Relaxed structures: P63/mmc Zn(0001) on Pm-3m NbRh3(111)

13 cells of Zn(0001) on 3 of NbRh3(111), with [7-5-20] along [1-21]; the film is strained by −0.2% and −0.2% in the plane and +0.9% along its normal. The learned potential PET-MAD placed the film on the substrate, for up to three pairs of terminations. DFT then relaxed up to 6 Å on each side of the interface, with the rest of the substrate held and the rest of the film rigid, and the same atoms of each slab alone.

The interface (Nb18Rh54Zn65), relaxed in r2SCAN+rVV10:
137
Lattice="0 9.4542 0 -8.1876 -4.7271 0 0 0 35.84" pbc="T T F"
Rh -8.186 -3.129 6.665
Rh -6.844 -0.794 6.663
Rh -4.079 -0.799 6.663
Rh -1.385 -0.794 6.663
Rh -5.457 1.598 6.665
Rh -6.808 3.929 6.663
Rh -4.115 3.933 6.663
Rh -1.35 3.929 6.663
Rh -2.728 6.325 6.665
Nb -5.457 -3.15 6.763
Nb -8.187 1.577 6.763
Nb -2.728 1.577 6.763
Nb -2.734 -1.573 8.766
Nb -5.463 3.155 8.766
Nb -0.005 3.155 8.766
Rh -6.828 -3.939 8.87
Rh -5.46 -1.572 8.87
Rh -6.822 0.787 8.87
Rh -4.098 0.788 8.87
Rh -1.364 0.787 8.87
Rh -2.73 3.155 8.87
Rh -4.093 5.514 8.87
Rh -1.369 5.515 8.87
Rh -0.001 7.882 8.87
Rh -6.823 -2.364 11.089
Rh -4.094 -2.364 11.089
Nb -5.458 0 11.089
Rh -2.729 0 11.089
Nb 0 0 11.089
Rh -6.823 2.364 11.089
Rh -4.094 2.364 11.089
Rh -1.365 2.364 11.089
Rh -5.458 4.727 11.089
Nb -2.729 4.727 11.089
Rh 0 4.727 11.089
Rh -1.365 7.091 11.089
Nb -5.458 -3.15 13.243
Nb -2.729 1.572 13.243
Nb -0.008 6.304 13.244
Rh -8.185 -3.149 13.294
Rh -6.83 -0.781 13.296
Rh -4.097 -0.783 13.297
Rh -5.461 1.58 13.312
Rh -6.823 3.938 13.312
Rh -4.101 3.939 13.317
Rh -1.371 3.936 13.296
Rh -2.735 6.303 13.301
Rh -1.363 8.663 13.3
Rh -6.816 -3.929 15.528
Rh -5.463 -1.573 15.497
Rh -6.839 0.779 15.525
Rh -4.077 0.794 15.531
Rh -1.35 0.795 15.492
Rh -8.184 3.133 15.537
Rh -2.717 3.136 15.531
Rh -4.103 5.528 15.534
Rh -1.362 5.501 15.505
Nb -8.185 -1.577 15.612
Nb -5.456 3.154 15.647
Nb -2.727 7.878 15.641
Nb -5.441 0.049 17.59
Nb -8.16 4.686 17.591
Nb -2.78 4.719 17.592
Rh -4.135 -2.293 17.747
Rh -2.655 0.01 17.729
Rh -1.4 7.019 17.747
Rh -6.782 -2.312 17.762
Rh -6.845 2.334 17.786
Rh -1.331 2.299 17.757
Rh -4.064 2.358 17.791
Rh -0.073 4.723 17.764
Rh -5.469 4.759 17.793
Zn -0.003 3.135 19.84
Zn -6.343 -3.501 19.968
Zn -5.67 -1.109 20.029
Zn -0.843 0.705 20.033
Zn -7.454 0.985 19.955
Zn -5.087 1.64 19.975
Zn -2.587 2.473 19.96
Zn -6.903 3.578 19.964
Zn -4.337 4.184 19.966
Zn -1.678 5.06 20.044
Zn -3.335 -0.232 20.065
Zn -3.614 6.632 20.078
Zn -1.191 7.682 20.096
Zn -6.721 -2.014 22.24
Zn -6.04 0.535 22.212
Zn -1.048 2.073 22.242
Zn -5.429 3.127 22.223
Zn -2.897 3.888 22.213
Zn -0.352 4.575 22.239
Zn -7.363 4.935 22.22
Zn -4.185 -1.288 22.291
Zn -1.686 -0.493 22.3
Zn -3.549 1.32 22.251
Zn -7.922 2.39 22.258
Zn -4.823 5.651 22.263
Zn -2.245 6.404 22.295
Zn -6.286 -3.421 24.504
Zn -8.175 -1.603 24.504
Zn -5.656 -0.876 24.504
Zn -3.137 -0.149 24.504
Zn -0.617 0.578 24.504
Zn -7.545 0.942 24.504
Zn -5.026 1.669 24.504
Zn -2.507 2.397 24.504
Zn -6.916 3.487 24.504
Zn -4.396 4.215 24.504
Zn -1.877 4.942 24.504
Zn -3.767 6.76 24.504
Zn -1.247 7.487 24.504
Zn -6.702 -1.958 26.804
Zn -4.183 -1.231 26.804
Zn -1.664 -0.504 26.804
Zn -6.072 0.587 26.804
Zn -3.553 1.314 26.804
Zn -1.034 2.042 26.804
Zn -7.962 2.405 26.804
Zn -5.443 3.132 26.804
Zn -2.923 3.86 26.804
Zn -0.404 4.587 26.804
Zn -7.332 4.95 26.804
Zn -4.813 5.678 26.804
Zn -2.294 6.405 26.804
Zn -6.284 -3.413 29.192
Zn -8.173 -1.595 29.192
Zn -5.654 -0.868 29.192
Zn -3.135 -0.14 29.192
Zn -0.616 0.587 29.192
Zn -7.543 0.951 29.192
Zn -5.024 1.678 29.192
Zn -2.505 2.405 29.192
Zn -6.914 3.496 29.192
Zn -4.394 4.223 29.192
Zn -1.875 4.95 29.192
Zn -3.765 6.769 29.192
Zn -1.245 7.496 29.192

The strained slab of P63/mmc Zn(0001) alone (Zn65), relaxed in r2SCAN+rVV10:
65
Lattice="0 9.4542 0 -8.1876 -4.7271 0 0 0 22.4" pbc="T T F"
Zn -6.29 -3.418 6.52
Zn -8.179 -1.6 6.52
Zn -5.66 -0.873 6.52
Zn -3.141 -0.145 6.52
Zn -0.621 0.582 6.52
Zn -7.549 0.946 6.52
Zn -5.03 1.673 6.52
Zn -2.511 2.4 6.52
Zn -6.92 3.491 6.52
Zn -4.4 4.218 6.52
Zn -1.881 4.946 6.52
Zn -3.77 6.764 6.52
Zn -1.251 7.491 6.52
Zn -6.706 -1.963 8.901
Zn -4.187 -1.236 8.901
Zn -1.668 -0.509 8.901
Zn -6.076 0.582 8.901
Zn -3.557 1.31 8.901
Zn -1.038 2.037 8.901
Zn -7.966 2.4 8.901
Zn -5.447 3.128 8.901
Zn -2.927 3.855 8.901
Zn -0.408 4.582 8.901
Zn -7.336 4.946 8.901
Zn -4.817 5.673 8.901
Zn -2.297 6.4 8.901
Zn -6.284 -3.419 11.193
Zn -8.174 -1.601 11.193
Zn -5.654 -0.873 11.193
Zn -3.135 -0.146 11.193
Zn -0.616 0.581 11.193
Zn -7.544 0.945 11.193
Zn -5.024 1.672 11.193
Zn -2.505 2.399 11.193
Zn -6.914 3.49 11.193
Zn -4.395 4.218 11.193
Zn -1.875 4.945 11.193
Zn -3.765 6.763 11.193
Zn -1.246 7.49 11.193
Zn -6.701 -1.956 13.493
Zn -4.181 -1.228 13.493
Zn -1.662 -0.501 13.493
Zn -6.071 0.59 13.493
Zn -3.552 1.317 13.493
Zn -1.032 2.044 13.493
Zn -7.96 2.408 13.493
Zn -5.441 3.135 13.493
Zn -2.922 3.862 13.493
Zn -0.403 4.59 13.493
Zn -7.33 4.953 13.493
Zn -4.811 5.681 13.493
Zn -2.292 6.408 13.493
Zn -6.282 -3.41 15.88
Zn -8.172 -1.592 15.88
Zn -5.652 -0.865 15.88
Zn -3.133 -0.138 15.88
Zn -0.614 0.59 15.88
Zn -7.542 0.953 15.88
Zn -5.023 1.681 15.88
Zn -2.503 2.408 15.88
Zn -6.912 3.499 15.88
Zn -4.393 4.226 15.88
Zn -1.873 4.953 15.88
Zn -3.763 6.771 15.88
Zn -1.244 7.498 15.88
